Relaxed surfaces of Ta5Ni13Pd2 (I4/mmm)

Miller indices refer to the conventional cell with roughly a = 3.6 Å, c = 37.7 Å. A slab's termination, or an adsorbate's site, needn't be the most stable one. Unless it was free, the lattice is the bulk crystal's, which may come from another functional.

A (001) slab with Ni2Pd2 beyond the crystal's formula (Ni28Pd6Ta10), relaxed in r2SCAN:
44
Lattice="3.6449 0 0 0 7.2899 0 0 0 33.6549" pbc="T T F"
Pd 0 1.822 7.552
Pd 1.822 3.766 7.586
Pd 1.822 7.169 7.586
Ni 0 5.467 7.834
Ni 0 0.004 9.495
Ta 1.822 1.822 9.493
Ni 0 3.641 9.495
Ta 1.822 5.467 9.577
Ni 1.822 0.02 11.343
Ni 0 1.822 11.325
Ni 1.822 3.625 11.343
Ni 0 5.467 11.362
Ta 0 0.005 13.173
Ni 1.822 1.822 13.165
Ta 0 3.64 13.173
Ni 1.822 5.467 13.162
Ni 1.822 -0.001 14.998
Ni 0 1.822 14.999
Ni 1.822 3.645 14.998
Ni 0 5.467 14.996
Ni 0 -0.001 16.827
Ta 1.822 1.822 16.827
Ni 0 3.646 16.827
Ta 1.822 5.467 16.827
Ni 1.822 -0.001 18.657
Ni 0 1.822 18.655
Ni 1.822 3.645 18.657
Ni 0 5.467 18.658
Ta 0 0.005 20.482
Ni 1.822 1.822 20.49
Ta 0 3.64 20.482
Ni 1.822 5.467 20.493
Ni 1.822 0.02 22.312
Ni 0 1.822 22.33
Ni 1.822 3.625 22.312
Ni 0 5.467 22.292
Ta 1.822 5.467 24.078
Ni 0 0.004 24.16
Ta 1.822 1.822 24.162
Ni 0 3.641 24.16
Ni 0 5.467 25.821
Pd 0 1.822 26.102
Pd 1.822 3.766 26.069
Pd 1.822 7.169 26.069

A (001) slab with Pd2 beyond the crystal's formula (Ni13Pd4Ta5), relaxed in r2SCAN:
22
Lattice="3.6449 0 0 0 3.6449 0 0 0 33.6549" pbc="T T F"
Pd 1.822 0 7.582
Pd 0 1.822 7.582
Ni 0 0 9.519
Ta 1.822 1.822 9.536
Ni 1.822 0 11.342
Ni 0 1.822 11.342
Ta 0 0 13.176
Ni 1.822 1.822 13.162
Ni 1.822 0 14.997
Ni 0 1.822 14.997
Ni 0 0 16.827
Ta 1.822 1.822 16.827
Ni 1.822 0 18.658
Ni 0 1.822 18.658
Ta 0 0 20.479
Ni 1.822 1.822 20.493
Ni 1.822 0 22.313
Ni 0 1.822 22.313
Ni 0 0 24.136
Ta 1.822 1.822 24.119
Pd 1.822 0 26.073
Pd 0 1.822 26.073

A (001) slab with Ni3Pd4Ta beyond the crystal's formula (Ni42Pd10Ta16), relaxed in r2SCAN:
68
Lattice="3.6449 0 0 0 7.2899 0 0 0 44.6336" pbc="T T F"
Pd 0 1.822 7.321
Pd 1.822 3.765 7.352
Pd 1.822 7.17 7.352
Ni 0 5.467 7.601
Ni 0 0.004 9.261
Ta 1.822 1.823 9.262
Ni 0 3.642 9.261
Ta 1.822 5.468 9.346
Ni 1.822 0.021 11.112
Ni 0 1.823 11.095
Ni 1.822 3.625 11.112
Ni 0 5.468 11.131
Ta 0 0.005 12.944
Ni 1.822 1.823 12.936
Ta 0 3.641 12.944
Ni 1.822 5.468 12.934
Ni 1.822 0 14.77
Ni 0 1.823 14.771
Ni 1.822 3.646 14.77
Ni 0 5.468 14.768
Ni 0 0 16.603
Ta 1.822 1.823 16.599
Ni 0 3.646 16.603
Ta 1.822 5.468 16.598
Ni 1.822 0 18.43
Ni 0 1.823 18.431
Ni 1.822 3.645 18.43
Ni 0 5.468 18.43
Ni 1.822 1.823 20.201
Ni 1.822 5.468 20.2
Ta 0 0 20.271
Ta 0 3.645 20.271
Pd 1.822 0 22.317
Pd 0 1.822 22.317
Pd 1.822 3.645 22.317
Pd 0 5.467 22.317
Ni 0 0 24.433
Ta 1.822 1.822 24.363
Ni 0 3.645 24.433
Ta 1.822 5.467 24.363
Ni 1.822 0 26.203
Ni 0 1.822 26.203
Ni 1.822 3.645 26.203
Ni 0 5.467 26.203
Ta 0 0 28.036
Ni 1.822 1.822 28.03
Ta 0 3.645 28.035
Ni 1.822 5.467 28.03
Ni 1.822 0 29.865
Ni 0 1.822 29.864
Ni 1.822 3.645 29.862
Ni 0 5.468 29.864
Ni 0 0 31.7
Ta 1.822 1.827 31.69
Ni 0 3.645 31.697
Ta 1.822 5.462 31.69
Ni 1.822 0 33.502
Ni 0 1.842 33.521
Ni 1.822 3.645 33.538
Ni 0 5.447 33.521
Ta 0 0 35.288
Ni 1.822 1.826 35.372
Ta 0 3.645 35.371
Ni 1.822 5.463 35.372
Ni 1.822 0 37.032
Pd 0 1.702 37.281
Pd 1.822 3.645 37.312
Pd 0 5.587 37.281

A (001) slab with Ni7Pd4Ta3 beyond the crystal's formula (Ni20Pd6Ta8), relaxed in r2SCAN:
34
Lattice="3.6449 0 0 0 3.6449 0 0 0 44.6336" pbc="T T F"
Pd 1.822 0 7.348
Pd 0 1.822 7.348
Ni 0 0 9.288
Ta 1.822 1.822 9.302
Ni 1.822 0 11.11
Ni 0 1.822 11.11
Ta 0 0 12.944
Ni 1.822 1.822 12.931
Ni 1.822 0 14.768
Ni 0 1.822 14.768
Ni 0 0 16.603
Ta 1.822 1.822 16.598
Ni 1.822 0 18.43
Ni 0 1.822 18.43
Ni 1.822 1.822 20.2
Ta 0 0 20.27
Pd 1.822 0 22.317
Pd 0 1.822 22.317
Ni 0 0 24.434
Ta 1.822 1.822 24.364
Ni 1.822 0 26.204
Ni 0 1.822 26.204
Ta 0 0 28.036
Ni 1.822 1.822 28.031
Ni 1.822 0 29.866
Ni 0 1.822 29.866
Ni 0 0 31.702
Ta 1.822 1.822 31.689
Ni 1.822 0 33.524
Ni 0 1.822 33.524
Ta 0 0 35.331
Ni 1.822 1.822 35.346
Pd 1.822 0 37.285
Pd 0 1.822 37.285

A (001) slab with Ni4Pd6Ta2 beyond the crystal's formula (Ni30Pd10Ta12), relaxed in r2SCAN:
52
Lattice="3.6449 0 0 0 7.2899 0 0 0 37.3149" pbc="T T F"
Pd 0 1.822 7.325
Pd 1.822 3.775 7.349
Pd 1.822 7.159 7.349
Ni 0 5.467 7.605
Ni 1.822 1.822 9.227
Ta 0 0 9.298
Ta 0 3.645 9.298
Ni 1.822 5.467 9.312
Ni 1.822 0.011 11.112
Ni 0 1.822 11.103
Ni 1.822 3.634 11.112
Ni 0 5.467 11.125
Ni 0 0.003 12.934
Ta 1.822 1.822 12.944
Ni 0 3.641 12.934
Ta 1.822 5.467 12.938
Ni 0 1.822 14.77
Ni 1.822 3.646 14.769
Ni 0 5.467 14.768
Ni 1.822 7.289 14.769
Ni 1.822 1.822 16.541
Ni 1.822 5.467 16.541
Ta 0 0 16.61
Ta 0 3.645 16.61
Pd 1.822 0 18.657
Pd 0 1.822 18.658
Pd 1.822 3.645 18.657
Pd 0 5.467 18.658
Ta 1.822 1.822 20.705
Ta 1.822 5.468 20.705
Ni 0 0 20.774
Ni 0 3.645 20.774
Ni 1.822 0 22.546
Ni 0 1.822 22.546
Ni 1.822 3.645 22.545
Ni 0 5.469 22.546
Ta 0 0 24.377
Ni 1.822 1.826 24.381
Ta 0 3.645 24.371
Ni 1.822 5.464 24.381
Ni 1.822 0 26.19
Ni 0 1.834 26.203
Ni 1.822 3.645 26.212
Ni 0 5.457 26.203
Ni 0 0 28.003
Ta 1.822 1.823 28.017
Ta 1.822 5.468 28.017
Ni 0 3.645 28.088
Ni 1.822 0 29.71
Pd 0 1.692 29.966
Pd 1.822 3.645 29.99
Pd 0 5.598 29.966

A (001) slab with Pd2 beyond the crystal's formula (Ni26Pd6Ta10), relaxed in r2SCAN:
42
Lattice="3.6449 0 0 0 7.2899 0 0 0 33.6549" pbc="T T F"
Pd 0 1.822 7.599
Pd 1.822 3.879 7.625
Pd 1.822 7.056 7.625
Ta 1.822 1.822 9.492
Ni 0 3.679 9.516
Ni 0 7.256 9.516
Ta 1.822 5.467 9.573
Ni 1.822 0.02 11.338
Ni 0 1.822 11.323
Ni 1.822 3.625 11.338
Ni 0 5.467 11.338
Ta 0 0.003 13.174
Ni 1.822 1.822 13.169
Ta 0 3.642 13.174
Ni 1.822 5.467 13.161
Ni 1.822 0 14.997
Ni 0 1.822 14.998
Ni 1.822 3.645 14.997
Ni 0 5.467 14.995
Ni 0 0 16.827
Ta 1.822 1.822 16.827
Ni 0 3.645 16.827
Ta 1.822 5.467 16.827
Ni 1.822 0 18.658
Ni 0 1.822 18.657
Ni 1.822 3.645 18.658
Ni 0 5.467 18.66
Ta 0 0.003 20.481
Ni 1.822 1.822 20.486
Ta 0 3.642 20.481
Ni 1.822 5.467 20.494
Ni 1.822 0.02 22.317
Ni 0 1.822 22.332
Ni 1.822 3.625 22.317
Ni 0 5.467 22.317
Ni 0 3.679 24.138
Ta 1.822 5.467 24.082
Ni 0 7.256 24.138
Ta 1.822 1.822 24.163
Pd 1.822 3.879 26.029
Pd 1.822 7.056 26.029
Pd 0 1.822 26.056

A (001) slab with NiPd4Ta beyond the crystal's formula (Ni14Pd6Ta6), relaxed in r2SCAN:
26
Lattice="3.6449 0 0 0 3.6449 0 0 0 37.3149" pbc="T T F"
Pd 1.822 0 7.351
Pd 0 1.822 7.351
Ta 0 0 9.303
Ni 1.822 1.822 9.291
Ni 1.822 0 11.112
Ni 0 1.822 11.112
Ni 0 0 12.935
Ta 1.822 1.822 12.945
Ni 1.822 0 14.77
Ni 0 1.822 14.77
Ni 1.822 1.822 16.543
Ta 0 0 16.612
Pd 1.822 0 18.657
Pd 0 1.822 18.657
Ta 1.822 1.822 20.703
Ni 0 0 20.772
Ni 1.822 0 22.545
Ni 0 1.822 22.545
Ta 0 0 24.37
Ni 1.822 1.822 24.38
Ni 1.822 0 26.203
Ni 0 1.822 26.203
Ni 0 0 28.024
Ta 1.822 1.822 28.012
Pd 1.822 0 29.964
Pd 0 1.822 29.964

A (001) slab with Ni8Pd6Ta4 beyond the crystal's formula (Ni21Pd8Ta9), relaxed in r2SCAN:
38
Lattice="3.6449 0 0 0 3.6449 0 0 0 48.7497" pbc="T T F"
Pd 1.822 0 7.342
Pd 0 1.822 7.342
Ni 0 0 9.28
Ta 1.822 1.822 9.293
Ni 1.822 0 11.103
Ni 0 1.822 11.103
Ta 0 0 12.949
Ni 1.822 1.822 12.868
Pd 1.822 0 14.992
Pd 0 1.822 14.992
Ta 1.822 1.822 17.04
Ni 0 0 17.119
Ni 1.822 0 18.882
Ni 0 1.822 18.882
Ta 0 0 20.715
Ni 1.822 1.822 20.712
Ni 1.822 0 22.543
Ni 0 1.822 22.543
Ni 0 0 24.375
Ta 1.822 1.822 24.375
Ni 1.822 0 26.206
Ni 0 1.822 26.206
Ta 0 0 28.034
Ni 1.822 1.822 28.038
Ni 1.822 0 29.867
Ni 0 1.822 29.867
Ni 0 0 31.631
Ta 1.822 1.822 31.709
Pd 1.822 0 33.758
Pd 0 1.822 33.758
Ta 0 0 35.801
Ni 1.822 1.822 35.882
Ni 1.822 0 37.646
Ni 0 1.822 37.646
Ni 0 0 39.47
Ta 1.822 1.822 39.456
Pd 1.822 0 41.408
Pd 0 1.822 41.408
